Relaxed surfaces of Mg5Rh4Hg2 (I4/mmm)

Miller indices refer to the conventional cell with roughly a = 3.2 Å, c = 35.6 Å. A slab's termination, or an adsorbate's site, needn't be the most stable one. Unless it was free, the lattice is the bulk crystal's, which may come from another functional.

A (001) slab (2 Hg, 5 Mg and 4 Rh atoms), relaxed in r2SCAN:
11
Lattice="3.1809 0 0 0 3.1809 0 0 0 29.8786" pbc="T T F"
Hg 0 0 6.92
Mg 1.59 1.59 8.991
Rh 0 0 10.409
Mg 1.59 1.59 11.948
Rh 0 0 13.455
Mg 1.59 1.59 14.939
Rh 0 0 16.424
Mg 1.59 1.59 17.93
Rh 0 0 19.47
Mg 1.59 1.59 20.888
Hg 0 0 22.959
